Relaxed structures from a DFT study of As substituting for Si at the Σ5 (210)[001] symmetric tilt grain boundary in fluorite NiSi2

They can include metastable forms and reference structures, such as a clean host or a free molecule. Learned potentials proposed many of the starting structures, and made any amorphous part.

A periodic cell (1 As, 84 Ni and 167 Si atoms), relaxed in r2SCAN with the first 42 atoms held:
252
Lattice="10.7722 0 0 5.3861 12.0437 0 0 0 25.7388" pbc="T T T"
Si 12.147 4.046 0.102
Si 4.014 4.057 0.12
Ni 2.696 5.966 0.09
Si 9.455 10.068 0.102
Si 12.093 10.079 0.12
Ni 10.775 11.988 0.09
Si 9.263 4.115 0.163
Si 6.57 10.136 0.163
Si 6.797 3.93 0.279
Si 14.876 9.952 0.279
Ni 10.621 0.058 0.409
Ni 7.928 6.08 0.409
Si 1.195 1.73 1.262
Si 4.316 1.717 1.298
Si 9.155 1.817 1.287
Si 12.395 7.739 1.298
Si 6.462 7.84 1.287
Si 9.274 7.751 1.262
Ni 6.696 1.787 1.36
Ni 4.003 7.809 1.36
Ni 10.716 3.628 1.915
Ni 8.023 9.65 1.915
Ni 5.268 3.761 1.99
Ni 13.347 9.783 1.99
Si 3.988 5.501 23.761
Si 6.817 5.533 23.784
Si 9.336 5.643 23.813
Si 12.13 5.596 23.805
Si 12.068 11.523 23.761
Si 9.437 11.618 23.805
Si 14.896 11.555 23.784
Si 6.643 11.665 23.813
Ni 5.478 3.757 24.126
Ni 10.667 3.772 24.136
Ni 7.974 9.794 24.136
Ni 13.557 9.779 24.126
Si 9.615 1.795 24.716
Si 6.922 7.817 24.716
Si 6.573 1.77 24.83
Si 3.88 7.792 24.83
Si 2.765 2.062 25.245
Si 10.844 8.084 25.245
Si 12.14 5.444 2.301
Si 3.987 5.641 2.281
Si 9.447 11.466 2.307
Si 12.064 11.664 2.288
Si 6.72 5.473 2.419
Si 9.375 5.473 2.355
Si 6.677 11.493 2.353
Si 14.802 11.493 2.421
Ni 2.694 1.206 3.014
Ni 10.783 7.233 3
Ni 8.16 1.213 3.219
Ni 5.459 7.242 3.214
Si 6.722 2.99 3.582
Si 12.11 3.007 3.65
Si 9.426 9.032 3.639
Si 14.795 9.017 3.591
Si 4.009 3.023 3.679
Si 9.456 3.013 3.739
Si 6.76 9.039 3.729
Si 12.087 9.052 3.688
Ni 2.662 4.866 4.134
Ni 10.739 10.891 4.149
Ni 8.107 4.838 4.191
Ni 5.409 10.859 4.193
Si 1.375 0.586 4.834
Si 4.017 0.602 4.824
Si 9.47 6.608 4.818
Si 12.111 6.634 4.808
Si 6.746 0.572 4.872
Si 9.469 0.58 4.91
Si 4.032 6.609 4.859
Si 6.78 6.604 4.885
Ni 5.388 2.373 5.458
Ni 10.831 2.381 5.515
Ni 8.15 8.401 5.487
Ni 13.457 8.411 5.479
Si 4.041 4.213 5.955
Si 6.747 4.179 5.971
Si 9.452 4.201 6.011
Si 12.156 4.22 5.986
Si 6.762 10.219 5.999
Si 9.454 10.245 5.997
Si 12.114 10.245 5.992
Si 14.831 10.209 5.993
Ni 5.395 5.973 6.645
Ni 10.807 5.994 6.604
Ni 8.085 12.008 6.64
Ni 13.493 11.986 6.683
Si 4.068 1.739 7.236
Si 6.743 1.734 7.24
Si 6.766 7.766 7.228
Si 1.364 1.75 7.284
Si 9.455 1.748 7.297
Si 4.056 7.794 7.254
Si 9.477 7.772 7.255
Si 12.135 7.796 7.275
Ni 2.733 3.581 7.745
Ni 8.092 3.562 7.753
Ni 5.431 9.594 7.754
Ni 10.787 9.627 7.77
Si 6.753 5.341 8.406
Si 9.482 5.335 8.409
Si 4.062 5.365 8.425
Si 12.152 5.379 8.386
Si 6.751 11.395 8.44
Si 9.419 11.389 8.437
Si 14.826 11.35 8.487
Si 12.167 11.358 8.496
Ni 5.404 1.091 9.043
Ni 8.112 7.128 9.004
Ni 10.784 1.1 9.094
Ni 13.499 7.162 9.054
Si 4.078 2.932 9.527
Si 6.79 8.979 9.537
Si 1.373 2.937 9.563
Si 6.748 2.914 9.55
Si 9.445 2.953 9.649
Si 4.093 8.993 9.624
Si 9.425 9 9.558
Si 12.092 8.982 9.651
Ni 10.884 4.713 10.146
Ni 5.397 4.725 10.22
Ni 13.494 10.729 10.27
Ni 8.083 10.808 10.257
Si 6.781 6.497 10.778
Si 12.159 6.553 10.841
Si 6.708 0.399 10.943
Si 4.121 0.498 10.902
Si 1.302 0.557 10.947
Si 4.038 6.552 10.858
Si 9.449 0.453 10.962
As 9.327 6.227 11.171
Ni 2.753 2.338 11.285
Ni 8.022 2.294 11.293
Ni 10.645 8.246 11.269
Ni 5.511 8.286 11.277
Si 4.042 4.196 11.925
Si 12.206 4.248 11.946
Si 6.974 4.275 11.877
Si 6.54 10.287 11.871
Si 9.547 10.23 11.971
Si 13.382 9.96 12.377
Ni 2.757 6.009 12.889
Ni 10.761 11.993 12.916
Si 9.487 2.037 13.018
Si 12.153 7.935 12.984
Si 4.009 8.001 12.987
Ni 0.076 0.096 13.115
Si 6.621 1.941 13.063
Si 4.177 1.954 13.08
Si 1.318 2.08 13.135
Si 6.891 7.878 13.063
Si 9.319 8.122 13.198
Ni 8.158 5.892 13.505
Si 9.63 4.206 14.127
Si 7.027 10.192 14.143
Si 14.982 10.365 14.099
Si 6.772 4.195 14.235
Ni 12.102 4.215 14.204
Si 11.842 10.284 14.179
Si 3.751 4.275 14.283
Ni 9.466 10.231 14.262
Ni 5.431 8.451 14.795
Ni 2.797 2.243 14.87
Ni 8.054 2.343 14.852
Ni 10.899 8.241 14.86
Si 4.089 0.353 15.191
Si 6.68 0.517 15.213
Si 9.469 0.562 15.194
Si 12.166 6.361 15.165
Si 4.012 6.628 15.195
Si 1.324 0.529 15.266
Si 6.754 6.577 15.277
Si 9.439 6.553 15.358
Ni 5.327 4.807 15.883
Ni 13.462 10.819 15.88
Ni 10.698 4.769 16.102
Ni 7.982 10.821 16.086
Si 1.349 3.003 16.49
Si 9.437 9.036 16.462
Si 14.805 9.034 16.527
Si 4.043 2.962 16.605
Si 6.704 2.998 16.582
Si 9.38 2.995 16.59
Si 6.7 9.019 16.619
Si 12.141 9.006 16.567
Ni 13.482 7.164 17.019
Ni 5.399 1.135 17.054
Ni 10.737 1.164 17.055
Ni 8.046 7.202 17.105
Si 4.027 5.401 17.721
Si 6.687 5.425 17.709
Si 12.134 11.426 17.708
Si 14.767 11.446 17.705
Si 9.389 5.437 17.784
Si 12.111 5.421 17.755
Si 9.403 11.449 17.759
Si 6.682 11.454 17.78
Ni 2.691 3.62 18.38
Ni 8.015 3.64 18.382
Ni 5.315 9.651 18.381
Ni 10.771 9.655 18.35
Si 1.319 1.82 18.867
Si 4.039 1.786 18.891
Si 6.699 1.788 18.892
Si 9.395 1.813 18.872
Si 4.001 7.813 18.872
Si 6.699 7.841 18.899
Si 12.122 7.82 18.859
Si 9.411 7.852 18.885
Ni 8.057 0.022 19.515
Ni 5.357 6.041 19.506
Ni 2.674 0.045 19.554
Ni 10.77 6.073 19.55
Si 9.405 4.285 20.125
Si 6.706 10.298 20.126
Si 14.777 10.284 20.146
Si 4.014 4.244 20.173
Si 6.699 4.262 20.152
Si 12.11 4.263 20.157
Si 9.418 10.285 20.151
Si 12.092 10.27 20.16
Ni 10.735 2.445 20.628
Ni 13.444 8.438 20.643
Ni 8.049 8.472 20.642
Ni 5.369 2.416 20.656
Si 6.725 0.638 21.315
Si 1.338 0.697 21.344
Si 9.396 0.656 21.302
Si 4.026 6.661 21.31
Si 6.704 6.677 21.298
Si 9.424 6.72 21.341
Si 3.999 0.67 21.372
Si 12.082 6.693 21.372
Ni 8.07 4.925 21.908
Ni 5.373 10.944 21.908
Ni 10.753 10.922 21.95
Ni 2.673 4.9 21.955
Si 6.743 3.055 22.432
Si 9.392 3.096 22.413
Si 6.699 9.119 22.418
Si 14.818 9.075 22.426
Si 4.038 3.049 22.518
Si 12.074 3.082 22.508
Si 9.384 9.106 22.514
Si 12.117 9.072 22.512
Ni 2.652 1.309 23.137
Ni 8.069 1.267 23.113
Ni 5.374 7.288 23.108
Ni 10.733 7.331 23.138

A periodic cell (84 Ni and 168 Si atoms), relaxed in r2SCAN with the first 42 atoms held:
252
Lattice="10.7722 0 0 5.3861 12.0437 0 0 0 25.7388" pbc="T T T"
Si 12.147 4.046 0.102
Si 4.014 4.057 0.12
Ni 2.696 5.966 0.09
Si 9.455 10.068 0.102
Si 12.093 10.079 0.12
Ni 10.775 11.988 0.09
Si 9.263 4.115 0.163
Si 6.57 10.136 0.163
Si 6.797 3.93 0.279
Si 14.876 9.952 0.279
Ni 10.621 0.058 0.409
Ni 7.928 6.08 0.409
Si 1.195 1.73 1.262
Si 4.316 1.717 1.298
Si 9.155 1.817 1.287
Si 12.395 7.739 1.298
Si 6.462 7.84 1.287
Si 9.274 7.751 1.262
Ni 6.696 1.787 1.36
Ni 4.003 7.809 1.36
Ni 10.716 3.628 1.915
Ni 8.023 9.65 1.915
Ni 5.268 3.761 1.99
Ni 13.347 9.783 1.99
Si 3.988 5.501 23.761
Si 6.817 5.533 23.784
Si 9.336 5.643 23.813
Si 12.13 5.596 23.805
Si 12.068 11.523 23.761
Si 9.437 11.618 23.805
Si 14.896 11.555 23.784
Si 6.643 11.665 23.813
Ni 5.478 3.757 24.126
Ni 10.667 3.772 24.136
Ni 7.974 9.794 24.136
Ni 13.557 9.779 24.126
Si 9.615 1.795 24.716
Si 6.922 7.817 24.716
Si 6.573 1.77 24.83
Si 3.88 7.792 24.83
Si 2.765 2.062 25.245
Si 10.844 8.084 25.245
Si 12.139 5.445 2.306
Si 3.986 5.642 2.285
Si 9.447 11.467 2.308
Si 12.066 11.664 2.292
Si 6.721 5.473 2.423
Si 9.374 5.474 2.357
Si 6.678 11.495 2.355
Si 14.801 11.494 2.421
Ni 2.696 1.21 3.015
Ni 10.781 7.234 3.006
Ni 8.162 1.216 3.221
Ni 5.461 7.243 3.217
Si 6.723 2.992 3.585
Si 9.424 9.032 3.647
Si 14.795 9.018 3.593
Si 4.009 3.028 3.684
Si 9.458 3.017 3.744
Si 12.111 3.011 3.653
Si 6.763 9.04 3.736
Si 12.086 9.055 3.69
Ni 2.66 4.871 4.144
Ni 8.106 4.84 4.196
Ni 5.409 10.861 4.192
Ni 10.738 10.893 4.154
Si 1.376 0.589 4.835
Si 4.02 0.608 4.827
Si 9.469 6.609 4.83
Si 12.105 6.636 4.821
Si 6.745 0.576 4.874
Si 9.473 0.585 4.913
Si 4.035 6.613 4.866
Si 6.78 6.607 4.891
Ni 5.392 2.381 5.464
Ni 10.836 2.385 5.521
Ni 8.15 8.401 5.503
Ni 13.455 8.415 5.48
Si 4.045 4.22 5.963
Si 6.75 4.188 5.984
Si 9.453 4.205 6.019
Si 12.157 4.226 6.002
Si 6.761 10.224 6.001
Si 9.454 10.247 6.005
Si 12.113 10.248 5.997
Si 14.83 10.213 5.993
Ni 10.798 5.995 6.626
Ni 8.084 12.014 6.64
Ni 5.399 5.981 6.654
Ni 13.492 11.993 6.684
Si 4.068 1.744 7.24
Si 6.749 1.743 7.244
Si 1.373 1.761 7.291
Si 9.456 1.758 7.303
Si 4.053 7.798 7.257
Si 6.772 7.766 7.255
Si 9.468 7.772 7.277
Si 12.137 7.794 7.279
Ni 2.747 3.593 7.759
Ni 8.101 3.577 7.769
Ni 5.427 9.602 7.754
Ni 10.787 9.623 7.78
Si 4.079 5.373 8.444
Si 6.76 5.356 8.421
Si 12.149 5.377 8.406
Si 6.751 11.402 8.44
Si 9.423 11.392 8.435
Si 9.473 5.353 8.454
Si 12.168 11.361 8.498
Si 14.831 11.363 8.486
Ni 5.404 1.097 9.043
Ni 10.789 1.119 9.098
Ni 8.121 7.127 9.062
Ni 13.498 7.156 9.06
Si 4.096 2.949 9.537
Si 6.786 8.984 9.536
Si 6.755 2.912 9.551
Si 1.367 2.963 9.57
Si 4.099 8.988 9.628
Si 9.432 8.982 9.578
Si 12.113 8.987 9.646
Si 9.442 2.967 9.672
Ni 5.439 4.747 10.243
Ni 10.849 4.748 10.173
Ni 8.089 10.803 10.25
Ni 13.507 10.73 10.266
Si 12.135 6.553 10.84
Si 6.701 0.381 10.947
Si 4.119 0.502 10.9
Si 1.311 0.563 10.941
Si 6.87 6.491 10.885
Si 4.053 6.556 10.855
Si 9.46 0.448 10.963
Si 9.407 6.337 11.057
Ni 8.017 2.264 11.29
Ni 2.756 2.352 11.28
Ni 5.52 8.285 11.277
Ni 10.679 8.263 11.268
Si 4.05 4.2 11.923
Si 6.982 4.229 11.879
Si 12.183 4.244 11.947
Si 6.551 10.293 11.863
Si 9.55 10.228 11.962
Si 13.389 9.973 12.375
Ni 2.743 6.003 12.837
Ni 10.745 11.99 12.925
Si 9.479 2.029 13.017
Si 12.179 7.942 12.982
Si 4.005 7.997 12.978
Ni 0.088 0.104 13.137
Si 6.62 1.928 13.063
Si 4.179 1.96 13.078
Si 1.33 2.086 13.134
Si 6.91 7.918 13.054
Si 9.344 8.057 13.139
Ni 8.2 5.892 13.259
Si 9.641 4.22 14.057
Si 14.984 10.368 14.1
Si 6.814 4.22 14.222
Ni 12.119 4.22 14.208
Si 6.973 10.238 14.151
Ni 9.456 10.207 14.245
Si 11.835 10.282 14.169
Si 3.748 4.285 14.28
Ni 10.896 8.23 14.838
Ni 5.436 8.44 14.779
Ni 2.805 2.244 14.869
Ni 8.044 2.347 14.85
Si 4.09 0.342 15.174
Si 6.679 0.514 15.213
Si 9.462 0.571 15.199
Si 12.171 6.358 15.166
Si 4.013 6.626 15.198
Si 6.781 6.568 15.22
Si 1.331 0.541 15.275
Si 9.421 6.539 15.288
Ni 5.347 4.813 15.864
Ni 13.462 10.815 15.874
Ni 10.671 4.77 16.069
Ni 7.984 10.816 16.078
Si 9.441 9.031 16.446
Si 12.114 3.014 16.477
Si 4.037 9.03 16.52
Si 4.054 2.968 16.596
Si 6.701 2.996 16.579
Si 9.375 2.992 16.583
Si 6.697 9.017 16.612
Si 12.132 9.002 16.555
Ni 13.48 7.166 17.016
Ni 5.396 1.13 17.05
Ni 10.738 1.164 17.055
Ni 8.049 7.191 17.063
Si 4.036 5.406 17.707
Si 6.689 5.424 17.701
Si 12.096 5.422 17.733
Si 12.136 11.424 17.704
Si 14.766 11.445 17.703
Si 9.387 5.432 17.771
Si 9.401 11.445 17.753
Si 6.684 11.453 17.775
Ni 10.77 9.654 18.344
Ni 2.689 3.628 18.363
Ni 8.014 3.636 18.38
Ni 5.316 9.649 18.376
Si 1.321 1.823 18.863
Si 4.035 1.788 18.882
Si 6.697 1.785 18.888
Si 9.395 1.813 18.87
Si 3.999 7.813 18.87
Si 6.704 7.835 18.877
Si 9.408 7.847 18.861
Si 12.121 7.819 18.855
Ni 8.057 0.02 19.513
Ni 5.359 6.042 19.5
Ni 10.768 6.071 19.54
Ni 2.674 0.045 19.55
Si 6.698 4.262 20.148
Si 9.404 4.285 20.12
Si 12.111 4.265 20.15
Si 6.704 10.298 20.122
Si 9.418 10.285 20.145
Si 14.778 10.282 20.143
Si 4.011 4.246 20.165
Si 12.09 10.268 20.157
Ni 10.738 2.446 20.625
Ni 13.443 8.438 20.642
Ni 8.049 8.467 20.626
Ni 5.365 2.417 20.651
Si 6.723 0.639 21.312
Si 1.338 0.696 21.342
Si 9.397 0.656 21.299
Si 4.028 6.661 21.306
Si 6.703 6.677 21.294
Si 9.425 6.718 21.335
Si 3.997 0.67 21.37
Si 12.078 6.692 21.366
Ni 8.07 4.924 21.906
Ni 5.374 10.942 21.907
Ni 10.752 10.922 21.948
Ni 2.673 4.901 21.951
Si 6.741 3.055 22.429
Si 9.394 3.096 22.411
Si 6.702 9.117 22.411
Si 14.817 9.074 22.425
Si 4.037 3.05 22.515
Si 12.074 3.084 22.506
Si 9.382 9.105 22.507
Si 12.117 9.072 22.51
Ni 2.652 1.309 23.136
Ni 8.069 1.267 23.111
Ni 5.375 7.288 23.107
Ni 10.732 7.331 23.136

A periodic cell (1 As, 84 Ni and 167 Si atoms), relaxed in r2SCAN with the first 42 atoms held:
252
Lattice="10.7722 0 0 5.3861 12.0437 0 0 0 25.7388" pbc="T T T"
Si 12.147 4.046 0.102
Si 4.014 4.057 0.12
Ni 2.696 5.966 0.09
Si 9.455 10.068 0.102
Si 12.093 10.079 0.12
Ni 10.775 11.988 0.09
Si 9.263 4.115 0.163
Si 6.57 10.136 0.163
Si 6.797 3.93 0.279
Si 14.876 9.952 0.279
Ni 10.621 0.058 0.409
Ni 7.928 6.08 0.409
Si 1.195 1.73 1.262
Si 4.316 1.717 1.298
Si 9.155 1.817 1.287
Si 12.395 7.739 1.298
Si 6.462 7.84 1.287
Si 9.274 7.751 1.262
Ni 6.696 1.787 1.36
Ni 4.003 7.809 1.36
Ni 10.716 3.628 1.915
Ni 8.023 9.65 1.915
Ni 5.268 3.761 1.99
Ni 13.347 9.783 1.99
Si 3.988 5.501 23.761
Si 6.817 5.533 23.784
Si 9.336 5.643 23.813
Si 12.13 5.596 23.805
Si 12.068 11.523 23.761
Si 9.437 11.618 23.805
Si 14.896 11.555 23.784
Si 6.643 11.665 23.813
Ni 5.478 3.757 24.126
Ni 10.667 3.772 24.136
Ni 7.974 9.794 24.136
Ni 13.557 9.779 24.126
Si 9.615 1.795 24.716
Si 6.922 7.817 24.716
Si 6.573 1.77 24.83
Si 3.88 7.792 24.83
Si 2.765 2.062 25.245
Si 10.844 8.084 25.245
Si 12.136 5.446 2.304
Si 3.982 5.641 2.29
Si 9.444 11.466 2.307
Si 12.061 11.662 2.289
Si 6.717 5.476 2.42
Si 9.37 5.473 2.358
Si 6.676 11.493 2.359
Si 14.798 11.495 2.423
Ni 2.697 1.208 3.013
Ni 10.777 7.233 3.013
Ni 8.149 1.217 3.221
Ni 5.455 7.242 3.22
Si 6.712 2.993 3.595
Si 12.111 3.01 3.644
Si 9.417 9.032 3.646
Si 14.79 9.016 3.598
Si 4.003 3.031 3.688
Si 9.447 3.019 3.732
Si 6.755 9.041 3.734
Si 12.086 9.053 3.692
Ni 2.651 4.87 4.14
Ni 10.731 10.89 4.147
Ni 8.096 4.843 4.195
Ni 5.404 10.861 4.2
Si 1.377 0.588 4.833
Si 4.016 0.608 4.831
Si 9.458 6.611 4.832
Si 12.098 6.633 4.831
Si 6.724 0.581 4.874
Si 9.459 0.578 4.902
Si 4.028 6.606 4.871
Si 6.764 6.604 4.901
Ni 5.369 2.383 5.481
Ni 10.829 2.385 5.494
Ni 8.136 8.405 5.498
Ni 13.452 8.407 5.487
Si 4.02 4.221 5.978
Si 6.731 4.189 5.985
Si 9.446 4.202 6.002
Si 12.142 4.227 5.994
Si 6.75 10.22 6.012
Si 9.447 10.247 6.001
Si 12.1 10.241 5.989
Si 14.819 10.208 6.001
Ni 10.785 5.995 6.639
Ni 8.087 12.013 6.64
Ni 5.376 5.97 6.668
Ni 13.463 11.986 6.673
Si 9.439 1.736 7.239
Si 6.742 7.765 7.246
Si 6.728 1.749 7.267
Si 1.369 1.758 7.261
Si 4.05 1.767 7.282
Si 4.031 7.779 7.283
Si 9.452 7.785 7.266
Si 12.129 7.795 7.288
Ni 8.096 3.567 7.744
Ni 2.703 3.604 7.763
Ni 5.41 9.592 7.772
Ni 10.78 9.625 7.773
Si 6.728 5.327 8.446
Si 9.438 5.36 8.419
Si 12.117 5.377 8.435
Si 6.754 11.382 8.438
Si 9.423 11.4 8.438
Si 4.057 5.359 8.489
Si 14.808 11.344 8.471
Si 12.146 11.37 8.495
Ni 10.777 1.098 9.026
Ni 8.082 7.13 9.024
Ni 5.393 1.117 9.07
Ni 13.46 7.149 9.085
Si 9.441 2.917 9.533
Si 1.335 2.963 9.549
Si 4.048 2.985 9.617
Si 6.739 2.956 9.607
Si 4.071 8.961 9.647
Si 6.758 8.958 9.57
Si 9.413 8.994 9.561
Si 12.099 8.998 9.647
Ni 10.765 4.738 10.228
Ni 8.091 10.779 10.247
Ni 5.416 4.741 10.253
Ni 13.493 10.738 10.262
Si 6.72 0.435 10.93
Si 9.477 0.441 10.913
Si 1.284 0.519 10.886
Si 4.089 0.524 10.893
Si 6.804 6.435 10.885
Si 4.016 6.456 10.925
Si 9.344 6.511 10.895
Si 12.139 6.535 10.887
Ni 2.63 2.283 11.236
Ni 8.123 2.287 11.237
Ni 5.484 8.291 11.295
Ni 10.659 8.296 11.287
Si 9.201 4.23 11.827
Si 12.259 4.232 11.94
Si 6.494 10.314 11.888
Si 9.598 10.295 11.981
Si 13.345 9.941 12.346
Si 5.302 3.972 12.364
Ni 13.434 6.018 12.922
Ni 5.41 0.089 12.967
Ni 10.85 0.219 12.958
Si 4.066 1.973 12.988
Si 6.707 1.998 12.977
Si 9.463 1.997 13.03
Si 6.878 7.783 13.042
Si 3.972 7.922 12.966
Si 12.15 7.943 13.001
Si 1.368 2.104 13.148
Si 9.362 8.103 13.19
Ni 8.29 5.914 13.306
Si 7.442 9.949 13.962
As 15.053 10.43 14.013
Si 6.86 4.297 14.141
Si 9.733 4.185 14.153
Ni 12.14 4.207 14.216
Si 3.765 4.305 14.173
Si 11.894 10.322 14.182
Ni 9.615 10.265 14.259
Ni 8.092 2.425 14.819
Ni 5.422 8.359 14.778
Ni 2.841 2.267 14.874
Ni 10.93 8.256 14.873
Si 4.115 0.388 15.167
Si 1.342 0.53 15.215
Si 6.712 0.58 15.185
Si 12.189 6.369 15.168
Si 3.994 6.595 15.185
Si 6.795 6.557 15.244
Si 9.463 0.625 15.263
Si 9.458 6.564 15.315
Ni 5.368 4.83 15.893
Ni 13.482 10.847 15.882
Ni 7.989 10.807 16.002
Ni 10.716 4.789 16.102
Si 1.382 3.01 16.472
Si 6.717 3.025 16.54
Si 4.058 9.011 16.546
Si 9.467 9.049 16.468
Si 4.076 2.998 16.582
Si 9.401 3.01 16.618
Si 6.696 9.022 16.575
Si 12.18 9.018 16.565
Ni 5.42 1.147 17.027
Ni 13.497 7.161 17.036
Ni 10.773 1.185 17.065
Ni 8.066 7.207 17.068
Si 4.057 5.412 17.72
Si 6.7 5.438 17.715
Si 6.711 11.449 17.731
Si 9.413 11.448 17.708
Si 12.15 11.436 17.694
Si 14.798 11.454 17.7
Si 9.394 5.439 17.777
Si 12.13 5.429 17.761
Ni 10.788 9.667 18.344
Ni 2.713 3.632 18.37
Ni 8.018 3.639 18.38
Ni 5.343 9.658 18.378
Si 1.346 1.829 18.864
Si 4.057 1.792 18.863
Si 6.707 1.791 18.875
Si 9.409 1.816 18.874
Si 4.02 7.821 18.876
Si 6.719 7.845 18.876
Si 12.132 7.824 18.861
Si 9.425 7.86 18.867
Ni 2.694 0.042 19.521
Ni 8.07 0.025 19.503
Ni 5.374 6.053 19.517
Ni 10.771 6.076 19.546
Si 6.705 4.263 20.148
Si 9.411 4.285 20.124
Si 6.722 10.306 20.117
Si 9.431 10.29 20.141
Si 14.793 10.285 20.137
Si 4.028 4.251 20.168
Si 12.12 4.266 20.15
Si 12.101 10.276 20.157
Ni 5.375 2.415 20.647
Ni 10.749 2.449 20.625
Ni 13.452 8.444 20.641
Ni 8.063 8.473 20.629
Si 6.733 0.639 21.306
Si 1.351 0.693 21.324
Si 9.404 0.658 21.297
Si 4.035 6.666 21.312
Si 6.715 6.685 21.301
Si 9.429 6.719 21.339
Si 4.005 0.669 21.359
Si 12.086 6.698 21.369
Ni 8.073 4.923 21.908
Ni 5.382 10.946 21.904
Ni 10.758 10.925 21.948
Ni 2.677 4.903 21.95
Si 6.745 3.054 22.429
Si 9.398 3.094 22.41
Si 6.707 9.12 22.409
Si 14.823 9.079 22.426
Si 4.042 3.048 22.51
Si 12.079 3.085 22.507
Si 9.389 9.109 22.509
Si 12.121 9.073 22.509
Ni 2.654 1.307 23.13
Ni 8.072 1.266 23.11
Ni 5.378 7.29 23.111
Ni 10.735 7.332 23.137
